Relaxed structures from a DFT study of these cases:
- rutile TiO2 with 1 Al for Ti and 1 Sb for Ti in 16 formula units; lowest arrangement found, stress-free
- anatase TiO2 with 1 Al for Ti and 1 Sb for Ti in 16 formula units; lowest arrangement found, stress-free
- α-PbO2-type TiO2 with 1 Al for Ti and 1 Sb for Ti in 16 formula units; lowest arrangement found, stress-free
- brookite TiO2 with 1 Al for Ti and 1 Sb for Ti in 16 formula units; lowest arrangement found, stress-free

They can include metastable forms, forms that only their symmetry keeps from distorting, and reference structures, such as a clean host or a free molecule. Many lattices were held, and may come from another functional. Learned potentials proposed many of the starting structures, and made any amorphous part.

A crystal, started in the rutile structure (AlTi14SbO32), loosely relaxed in PBEsol with the lattice free:
{"group": "Fmm2", "cell": {"a": 12.967, "b": 12.985, "c": 11.789}, "sites": [["Al", "4a", 0, 0, 0.8762], ["O", "8c", 0, 0.097, 0.7544], ["O", "8c", 0, 0.097, 0.998], ["O", "8c", 0, 0.099, 0.2484], ["O", "8c", 0, 0.099, 0.5039], ["O", "8d", 0.1498, 0, 0.8761], ["O", "8d", 0.1523, 0, 0.127], ["O", "8d", 0.1523, 0, 0.6253], ["O", "8d", 0.1543, 0, 0.3761], ["O", "16e", 0.0976, 0.25, 0.1262], ["O", "16e", 0.0977, 0.2491, 0.3762], ["O", "16e", 0.2488, 0.1523, 0.7511], ["O", "16e", 0.2489, 0.1523, 0.0012], ["Sb", "4a", 0, 0, 0.3762], ["Ti", "4a", 0, 0, 0.1161], ["Ti", "4a", 0, 0, 0.6362], ["Ti", "8b", 0.25, 0.25, 0.1271], ["Ti", "8b", 0.25, 0.25, 0.3771], ["Ti", "8c", 0, 0.2471, 0.7513], ["Ti", "8c", 0, 0.2471, 0.0011], ["Ti", "8d", 0.2436, 0, 0.7508], ["Ti", "8d", 0.2437, 0, 0.0017]]}

A crystal, started in the rutile structure (AlTi14SbO32), loosely relaxed in PBEsol with the lattice free:
{"group": "Cm", "cell": {"a": 11.806, "b": 13.003, "c": 8.77, "beta": 132.29}, "sites": [["Al", "2a", 0.0002, 0, 0.0015], ["O", "2a", 0.023, 0, 0.8055], ["O", "2a", 0.0252, 0.5, 0.8024], ["O", "2a", 0.2189, 0, 0.194], ["O", "2a", 0.2207, 0.5, 0.1921], ["O", "2a", 0.2741, 0, 0.8017], ["O", "2a", 0.2804, 0.5, 0.8057], ["O", "2a", 0.4694, 0, 0.1918], ["O", "2a", 0.4715, 0.5, 0.19], ["O", "4b", 0.0264, 0.2489, 0.3043], ["O", "4b", 0.2206, 0.2497, 0.6925], ["O", "4b", 0.2468, 0.3475, 0.9964], ["O", "4b", 0.2475, 0.4026, 0.4982], ["O", "4b", 0.2488, 0.1517, 0.9997], ["O", "4b", 0.2517, 0.0991, 0.4992], ["O", "4b", 0.2765, 0.2498, 0.3039], ["O", "4b", 0.4708, 0.2507, 0.6927], ["O", "4b", 0.4954, 0.4013, 0.4976], ["O", "4b", 0.4983, 0.3501, 0.9979], ["O", "4b", 0.4984, 0.1532, 0.9998], ["O", "4b", 0.4996, 0.0975, 0.4991], ["Sb", "2a", 0.1218, 0, 0.494], ["Ti", "2a", 0.0041, 0.5, 0.0059], ["Ti", "2a", 0.1363, 0.5, 0.5218], ["Ti", "2a", 0.2428, 0.5, 0.9983], ["Ti", "2a", 0.256, 0, 0.011], ["Ti", "2a", 0.3768, 0, 0.4875], ["Ti", "2a", 0.3784, 0.5, 0.5234], ["Ti", "4b", 0.0022, 0.2492, 0.4986], ["Ti", "4b", 0.1292, 0.2469, 0.9985], ["Ti", "4b", 0.2521, 0.2495, 0.498], ["Ti", "4b", 0.3812, 0.2541, 0.9983]]}

A crystal, started in the rutile structure (AlTi14SbO32), relaxed in PBEsol with the lattice free:
{"group": "Fmm2", "cell": {"a": 12.975, "b": 12.988, "c": 11.781}, "sites": [["Al", "4a", 0, 0, 0.9973], ["O", "8c", 0, 0.0969, 0.8767], ["O", "8c", 0, 0.0973, 0.1193], ["O", "8c", 0, 0.0977, 0.6255], ["O", "8c", 0, 0.0992, 0.377], ["O", "8d", 0.1504, 0, 0.0001], ["O", "8d", 0.1522, 0, 0.749], ["O", "8d", 0.1534, 0, 0.4991], ["O", "8d", 0.1534, 0, 0.2498], ["O", "16e", 0.0975, 0.249, 0.249], ["O", "16e", 0.0977, 0.2499, 0.4995], ["O", "16e", 0.2488, 0.1523, 0.8743], ["O", "16e", 0.2493, 0.1523, 0.6244], ["Sb", "4a", 0, 0, 0.2496], ["Ti", "4a", 0, 0, 0.5089], ["Ti", "4a", 0, 0, 0.755], ["Ti", "8b", 0.25, 0.25, 0.2495], ["Ti", "8b", 0.25, 0.25, 0.4995], ["Ti", "8c", 0, 0.2457, 0.8739], ["Ti", "8c", 0, 0.2471, 0.1234], ["Ti", "8d", 0.2438, 0, 0.8762], ["Ti", "8d", 0.2496, 0, 0.621]]}

A crystal, started in the rutile structure (AlTi14SbO32), relaxed in r2SCAN+rVV10 with the lattice free:
{"group": "Fmm2", "cell": {"a": 12.947, "b": 12.958, "c": 11.816}, "sites": [["Al", "4a", 0, 0, 0.9977], ["O", "8c", 0, 0.0967, 0.8774], ["O", "8c", 0, 0.097, 0.1196], ["O", "8c", 0, 0.0977, 0.6254], ["O", "8c", 0, 0.099, 0.376], ["O", "8d", 0.1499, 0, 0.9999], ["O", "8d", 0.1521, 0, 0.749], ["O", "8d", 0.1528, 0, 0.2497], ["O", "8d", 0.1534, 0, 0.4992], ["O", "16e", 0.0975, 0.2493, 0.249], ["O", "16e", 0.0978, 0.2498, 0.4995], ["O", "16e", 0.2489, 0.1522, 0.8743], ["O", "16e", 0.2496, 0.1522, 0.6244], ["Sb", "4a", 0, 0, 0.2492], ["Ti", "4a", 0, 0, 0.508], ["Ti", "4a", 0, 0, 0.755], ["Ti", "8b", 0.25, 0.25, 0.2495], ["Ti", "8b", 0.25, 0.25, 0.4995], ["Ti", "8c", 0, 0.2455, 0.8742], ["Ti", "8c", 0, 0.2474, 0.1235], ["Ti", "8d", 0.2436, 0, 0.8767], ["Ti", "8d", 0.25, 0, 0.6215]]}

A crystal, started in the rutile structure (AlTi14SbO32), relaxed in LDA with the lattice free:
{"group": "Fmm2", "cell": {"a": 12.861, "b": 12.874, "c": 11.702}, "sites": [["Al", "4a", 0, 0, 0.9973], ["O", "8c", 0, 0.0971, 0.8768], ["O", "8c", 0, 0.0975, 0.1192], ["O", "8c", 0, 0.0979, 0.6256], ["O", "8c", 0, 0.0994, 0.3771], ["O", "8d", 0.15, 0, 0.0003], ["O", "8d", 0.1519, 0, 0.7488], ["O", "8d", 0.1531, 0, 0.4986], ["O", "8d", 0.1535, 0, 0.2498], ["O", "16e", 0.0977, 0.2489, 0.249], ["O", "16e", 0.098, 0.2499, 0.4995], ["O", "16e", 0.2487, 0.1521, 0.8742], ["O", "16e", 0.2491, 0.1521, 0.6244], ["Sb", "4a", 0, 0, 0.2494], ["Ti", "4a", 0, 0, 0.5084], ["Ti", "4a", 0, 0, 0.7547], ["Ti", "8b", 0.25, 0.25, 0.2495], ["Ti", "8b", 0.25, 0.25, 0.4995], ["Ti", "8c", 0, 0.2457, 0.8742], ["Ti", "8c", 0, 0.2474, 0.1236], ["Ti", "8d", 0.2437, 0, 0.8764], ["Ti", "8d", 0.2495, 0, 0.6213]]}

A crystal, started in the columbite structure (1 Al, 32 O, 1 Sb and 14 Ti atoms), loosely relaxed in PBEsol with the lattice free:
48
Lattice="4.5431 5.5039 0.0033 4.5216 -5.4862 0.0034 -0.0073 0.0001 -9.7827" pbc="T T T"
O 3.28 -3.397 -9.371
O 3.478 -0.641 -9.394
O 8.017 -0.648 -9.351
O 3.323 2.129 -9.308
Ti 2.25 -1.794 -8.575
Ti 4.476 -4.524 -8.502
Al 6.802 -1.856 -8.496
Ti 4.622 0.902 -8.51
O 5.754 -3.371 -7.727
O 1.038 -0.652 -7.717
O 5.571 -0.649 -7.732
O 5.769 2.112 -7.709
O 3.294 -2.1 -6.938
O 3.512 0.641 -6.919
O 8.03 0.663 -6.903
O 3.287 3.417 -6.935
Ti 4.528 -0.95 -6.164
Ti 2.251 1.778 -6.125
Ti 6.809 1.831 -6.069
Ti 4.523 4.501 -6.148
O 5.746 -2.096 -5.273
O 1.044 0.655 -5.28
O 5.587 0.656 -5.271
O 5.771 3.406 -5.267
O 3.302 -3.398 -4.476
O 3.501 -0.642 -4.49
O 8.03 -0.626 -4.487
O 3.303 2.113 -4.492
Ti 4.518 -4.573 -3.671
Ti 6.77 -1.737 -3.733
Ti 4.54 0.972 -3.705
Ti 2.258 -1.748 -3.65
O 5.74 -3.378 -2.835
O 1.033 -0.641 -2.827
O 5.565 -0.644 -2.827
O 5.765 2.1 -2.835
O 3.317 3.396 -2.058
O 3.306 -2.098 -2.033
O 3.502 0.618 -2.048
O 8.025 0.66 -2.035
Ti 4.513 -0.949 -1.21
Ti 6.782 1.811 -1.228
Sb 2.285 1.889 -1.178
Ti 4.492 4.594 -1.116
O 1.03 0.619 -0.359
O 5.571 0.659 -0.387
O 5.773 3.402 -0.388
O 5.776 -2.071 -0.325

A crystal, started in the columbite structure (1 Al, 32 O, 1 Sb and 14 Ti atoms), loosely relaxed in PBEsol with the lattice free:
48
Lattice="4.5344 5.4949 0.004 4.5367 -5.4968 0.0035 -0.0081 -0.0004 -9.7739" pbc="T T T"
O 3.289 -3.383 -9.364
O 8.015 -0.649 -9.369
O 3.274 2.108 -9.368
O 3.438 -0.644 -9.307
Ti 4.549 -4.559 -8.566
Al 2.252 -1.896 -8.546
Ti 6.807 -1.766 -8.497
Ti 4.462 1.002 -8.458
O 5.751 -3.398 -7.71
O 1.037 -0.666 -7.74
O 5.563 -0.638 -7.702
O 5.762 2.123 -7.731
O 3.269 -2.092 -6.948
O 3.478 0.648 -6.896
O 8.04 0.641 -6.932
O 3.295 3.392 -6.929
Ti 4.598 4.556 -6.189
Ti 4.484 -1.006 -6.124
Ti 2.204 1.813 -6.092
Ti 6.822 1.795 -6.129
O 5.751 -2.108 -5.275
O 1.028 0.643 -5.268
O 5.575 0.652 -5.279
O 5.748 3.388 -5.273
O 3.296 -3.401 -4.504
O 3.486 -0.646 -4.486
O 8.025 -0.648 -4.477
O 3.283 2.112 -4.481
Ti 2.237 -1.778 -3.697
Ti 6.848 -1.783 -3.676
Ti 4.567 0.999 -3.736
Ti 4.499 -4.55 -3.642
O 5.746 -3.41 -2.819
O 1.026 -0.661 -2.834
O 5.565 -0.646 -2.839
O 5.759 2.096 -2.823
O 3.292 -2.151 -2.065
O 3.475 0.642 -2.063
O 8.013 0.642 -2.033
O 3.299 3.387 -2.046
Sb 4.486 -0.874 -1.174
Ti 2.224 1.827 -1.224
Ti 6.83 1.798 -1.196
Ti 4.573 4.486 -1.183
O 5.76 -2.137 -0.368
O 1.025 0.638 -0.407
O 5.554 0.641 -0.353
O 5.78 3.405 -0.362

A crystal, started in the columbite structure (1 Al, 32 O, 1 Sb and 14 Ti atoms), loosely relaxed in PBEsol with the lattice free:
48
Lattice="4.534 5.4924 0.002 4.5367 -5.4946 0 -0.0022 -0.0018 -9.7816" pbc="T T T"
O 3.268 -3.415 -9.421
O 3.506 -0.66 -9.39
O 8.036 -0.656 -9.374
O 3.302 2.085 -9.389
Ti 4.535 -4.477 -8.658
Ti 2.292 -1.825 -8.601
Ti 6.79 -1.794 -8.583
Ti 4.603 0.933 -8.62
O 1.056 -0.659 -7.767
O 5.768 -3.407 -7.738
O 5.573 -0.663 -7.734
O 5.761 2.091 -7.717
O 3.308 -2.117 -6.962
O 8.024 0.635 -6.963
O 3.501 0.625 -6.934
O 3.3 3.351 -6.949
Ti 4.51 -0.969 -6.114
Ti 2.307 1.762 -6.131
Ti 6.769 1.806 -6.093
Sb 4.537 4.624 -6.104
O 5.756 -2.105 -5.286
O 1.039 0.635 -5.264
O 5.576 0.633 -5.287
O 5.762 3.344 -5.258
O 3.292 -3.4 -4.491
O 3.492 -0.675 -4.494
O 8 -0.649 -4.458
O 3.305 2.09 -4.505
Ti 6.74 -1.856 -3.668
Ti 4.581 0.985 -3.652
Ti 2.299 -1.78 -3.603
Ti 4.444 -4.518 -3.521
O 5.562 -0.661 -2.851
O 5.768 -3.394 -2.829
O 1.012 -0.647 -2.835
O 5.778 2.068 -2.811
O 3.492 0.633 -2.063
O 3.301 -2.123 -2.026
O 8.003 0.655 -2.009
O 3.294 3.376 -2.045
Ti 4.566 -0.935 -1.219
Ti 2.316 1.781 -1.214
Al 6.775 1.878 -1.22
Ti 4.515 4.511 -1.219
O 5.764 -2.113 -0.394
O 1.051 0.633 -0.398
O 5.574 0.649 -0.408
O 5.764 3.365 -0.415

A crystal, started in the columbite structure (AlTi14SbO32), loosely relaxed in PBEsol with the lattice free:
{"group": "C2", "cell": {"a": 9.076, "b": 10.985, "c": 9.781, "beta": 90.05}, "sites": [["Al", "2b", 0, 0.4238, 0.5], ["O", "4c", 0.1118, 0.4411, 0.3377], ["O", "4c", 0.1132, 0.5595, 0.5834], ["O", "4c", 0.1134, 0.944, 0.3353], ["O", "4c", 0.1137, 0.443, 0.8345], ["O", "4c", 0.1144, 0.0606, 0.0865], ["O", "4c", 0.1147, 0.5597, 0.0854], ["O", "4c", 0.1152, 0.0605, 0.5837], ["O", "4c", 0.1173, 0.9437, 0.8311], ["O", "4c", 0.1344, 0.3125, 0.5823], ["O", "4c", 0.1346, 0.3105, 0.0856], ["O", "4c", 0.1349, 0.8096, 0.5847], ["O", "4c", 0.1353, 0.6918, 0.8359], ["O", "4c", 0.1357, 0.1931, 0.8339], ["O", "4c", 0.1366, 0.6927, 0.3349], ["O", "4c", 0.137, 0.8072, 0.0862], ["O", "4c", 0.1372, 0.1938, 0.3344], ["Sb", "2a", 0, 0.9215, 0], ["Ti", "2a", 0, 0.4137, 0], ["Ti", "2b", 0, 0.913, 0.5], ["Ti", "4c", 0.0024, 0.0923, 0.7418], ["Ti", "4c", 0.0024, 0.5886, 0.7501], ["Ti", "4c", 0.2411, 0.3402, 0.2543], ["Ti", "4c", 0.242, 0.34, 0.7392], ["Ti", "4c", 0.2453, 0.6674, 0.0024], ["Ti", "4c", 0.2458, 0.6663, 0.499]]}
